Relaxed point defects in InAsTe (Pnma)

Each is one defect in a periodic cell, named by the atoms that it adds and removes. Nearby atoms may have rearranged, and its site needn't be the most stable one. Unless it was free, the lattice is the bulk crystal's, which may come from another functional.

One In vacancy (As24In23Te24, net moment 1 μB), relaxed in r2SCAN+rVV10:
71
Lattice="-7.7312 0 11.474 0 0 -22.9479 15.4624 -12.2563 -11.474" pbc="T T T"
Te 11.289 -9.194 -30.568
In 12.919 -11.239 -29.522
In 10.326 -9.171 -27.813
Te 11.945 -11.227 -26.761
Te 8.06 -7.128 -24.847
Te 8.406 -11.239 -24.744
In 6.339 -5.122 -23.884
In 6.543 -9.264 -23.822
As 9.943 -10.676 -22.588
As 3.867 -3.358 -22.222
Te 7.951 -9.453 -21.245
Te -0.165 -0.92 -20.943
Te 11.33 -9.213 -19.169
Te 3.528 -5.103 -19.108
In 12.954 -11.249 -18.079
In 5.199 -7.13 -18.098
As 7.792 -11.229 -18.034
As 7.812 -7.153 -18.043
As 0.063 -3.056 -18.04
As 7.706 -9.179 -16.4
In 10.309 -9.208 -16.419
As -0.037 -5.104 -16.388
In 2.57 -5.09 -16.355
As -0.025 -1.013 -16.401
Te 11.946 -11.239 -15.352
Te 4.256 -7.117 -15.358
Te 0.28 -3.057 -13.353
Te 7.769 -11.213 -13.303
Te 7.79 -7.275 -13.28
As 3.474 -8.774 -12.366
As -4.024 -1.544 -12.406
As 11.641 -9.3 -12.295
As 3.781 -4.931 -12.312
In -1.466 -1.101 -12.251
In 6.081 -9.261 -12.086
In 8.967 -11.247 -10.662
As 3.821 -6.911 -10.679
As 11.593 -11.257 -10.626
In 8.969 -7.221 -10.634
In 1.226 -6.961 -10.586
In 1.256 -3.042 -10.617
Te -0.512 -5.046 -9.595
Te 7.348 -9.242 -9.479
Te -0.389 -1.018 -9.546
Te -4.147 -1.006 -7.703
Te 3.516 -5.092 -7.594
In 5.19 -7.144 -6.626
In -2.549 -3.054 -6.615
As 7.829 -11.249 -6.52
As 7.799 -7.157 -6.527
As 0.065 -3.064 -6.506
In -5.15 -1.018 -4.958
As 7.715 -9.212 -4.894
As -0.048 -5.131 -4.908
As -0.032 -1.017 -4.87
In 2.564 -5.111 -4.831
Te 4.215 -7.18 -3.877
Te -3.52 -3.038 -3.87
Te 0.321 -3.048 -1.832
As 3.731 -5.342 -0.871
In -1.343 -5.051 -0.806
As -3.804 -0.966 -0.811
In -1.155 -0.957 -0.608
As 3.875 -7.285 0.789
As -3.848 -2.977 0.83
In 1.271 -3.054 0.968
Te -0.355 -5.165 1.936
Te -4.215 -1.009 3.885
In -2.535 -3.048 4.836
In -5.156 -1.02 6.632
Te -3.498 -3.064 7.657
